Relaxed surfaces of V3Rh2 (I4/mmm)

Miller indices refer to the conventional cell with roughly a = 2.9 Å, c = 15.7 Å. A slab's termination, or an adsorbate's site, needn't be the most stable one. Unless it was free, the lattice is the bulk crystal's, which may come from another functional.

A (001) slab (2 Rh and 3 V atoms), relaxed in RPBE:
5
Lattice="2.9839 0 0 0 2.9839 0 0 0 20.4251" pbc="T T F"
Rh 0 0 7.329
V 1.492 1.492 8.692
V 0 0 10.213
V 1.492 1.492 11.733
Rh 0 0 13.096

A (001) slab with H added as an adsorbate (1 H, 8 Rh and 12 V atoms), relaxed in RPBE with the first 12 atoms held:
21
Lattice="5.9679 0 0 0 5.9679 0 0 0 20.4251" pbc="T T F"
Rh 0 0 6.079
Rh 2.984 0 6.079
Rh 0 2.984 6.079
Rh 2.984 2.984 6.079
V 1.492 1.492 7.442
V 4.476 1.492 7.442
V 1.492 4.476 7.442
V 4.476 4.476 7.442
V 0 0 8.963
V 2.984 0 8.963
V 0 2.984 8.963
V 2.984 2.984 8.963
V 1.477 1.477 10.494
V 4.49 1.477 10.494
V 1.477 4.49 10.494
V 4.491 4.491 10.493
Rh 2.985 2.985 11.855
Rh 5.967 2.984 11.862
Rh 2.984 5.967 11.862
Rh 5.967 5.967 11.917
H 0 0 13.545

A (001) slab with H added as an adsorbate (1 H, 8 Rh and 12 V atoms), relaxed in RPBE with the first 12 atoms held:
21
Lattice="5.9679 0 0 0 5.9679 0 0 0 20.4251" pbc="T T F"
Rh 0 0 6.079
Rh 2.984 0 6.079
Rh 0 2.984 6.079
Rh 2.984 2.984 6.079
V 1.492 1.492 7.442
V 4.476 1.492 7.442
V 1.492 4.476 7.442
V 4.476 4.476 7.442
V 0 0 8.963
V 2.984 0 8.963
V 0 2.984 8.963
V 2.984 2.984 8.963
V 1.492 1.491 10.459
V 4.476 1.474 10.511
V 1.492 4.477 10.459
V 4.476 4.494 10.511
Rh 0.089 0 11.887
Rh 2.895 0 11.887
Rh 2.986 2.984 11.85
Rh 5.966 2.984 11.85
H 1.492 0 13.089

A (001) slab with H added as an adsorbate (1 H, 8 Rh and 12 V atoms), relaxed in RPBE with the first 12 atoms held:
21
Lattice="5.9679 0 0 0 5.9679 0 0 0 20.4251" pbc="T T F"
Rh 0 0 6.079
Rh 2.984 0 6.079
Rh 0 2.984 6.079
Rh 2.984 2.984 6.079
V 1.492 1.492 7.442
V 4.476 1.492 7.442
V 1.492 4.476 7.442
V 4.476 4.476 7.442
V 0 0 8.963
V 2.984 0 8.963
V 0 2.984 8.963
V 2.984 2.984 8.963
V 1.492 1.492 10.45
V 4.476 1.492 10.484
V 1.492 4.476 10.484
V 4.476 4.476 10.511
Rh 0.016 0.016 11.868
Rh 2.967 0.016 11.868
Rh 0.016 2.967 11.868
Rh 2.967 2.967 11.868
H 1.492 1.492 12.437

A (001) slab with CO added as an adsorbate (1 C, 1 O, 8 Rh and 12 V atoms), relaxed in RPBE with the first 12 atoms held:
22
Lattice="5.9679 0 0 0 5.9679 0 0 0 20.4251" pbc="T T F"
Rh 0 0 6.079
Rh 2.984 0 6.079
Rh 0 2.984 6.079
Rh 2.984 2.984 6.079
V 1.492 1.492 7.442
V 4.476 1.492 7.442
V 1.492 4.476 7.442
V 4.476 4.476 7.442
V 0 0 8.963
V 2.984 0 8.963
V 0 2.984 8.963
V 2.984 2.984 8.963
V 1.49 1.49 10.47
V 4.477 1.49 10.47
V 1.49 4.478 10.47
V 4.477 4.477 10.47
Rh 2.982 0 11.829
Rh 0.001 2.985 11.829
Rh 2.984 2.984 11.854
Rh 5.965 0.002 11.998
C 5.932 0.021 13.892
O 5.91 0.032 15.054

A (001) slab with CO added as an adsorbate (1 C, 1 O, 8 Rh and 12 V atoms), relaxed in RPBE with the first 12 atoms held:
22
Lattice="5.9679 0 0 0 5.9679 0 0 0 20.4251" pbc="T T F"
Rh 0 0 6.079
Rh 2.984 0 6.079
Rh 0 2.984 6.079
Rh 2.984 2.984 6.079
V 1.492 1.492 7.442
V 4.476 1.492 7.442
V 1.492 4.476 7.442
V 4.476 4.476 7.442
V 0 0 8.963
V 2.984 0 8.963
V 0 2.984 8.963
V 2.984 2.984 8.963
V 1.492 1.493 10.465
V 4.476 1.472 10.497
V 1.492 4.476 10.465
V 4.476 4.496 10.496
Rh 2.992 2.984 11.855
Rh 5.961 2.984 11.856
Rh 0.132 0.001 11.951
Rh 2.85 0.001 11.952
C 1.489 0.012 13.553
O 1.491 0.024 14.729

A (001) slab (4 Rh and 6 V atoms), relaxed in r2SCAN:
10
Lattice="2.9448 0 0 0 2.9448 0 0 0 28.1287" pbc="T T F"
Rh 0 0 7.323
V 1.472 1.472 8.666
V 0 0 10.169
V 1.472 1.472 11.663
Rh 0 0 13.07
Rh 1.472 1.472 15.059
V 0 0 16.466
V 1.472 1.472 17.959
V 0 0 19.463
Rh 1.472 1.472 20.806
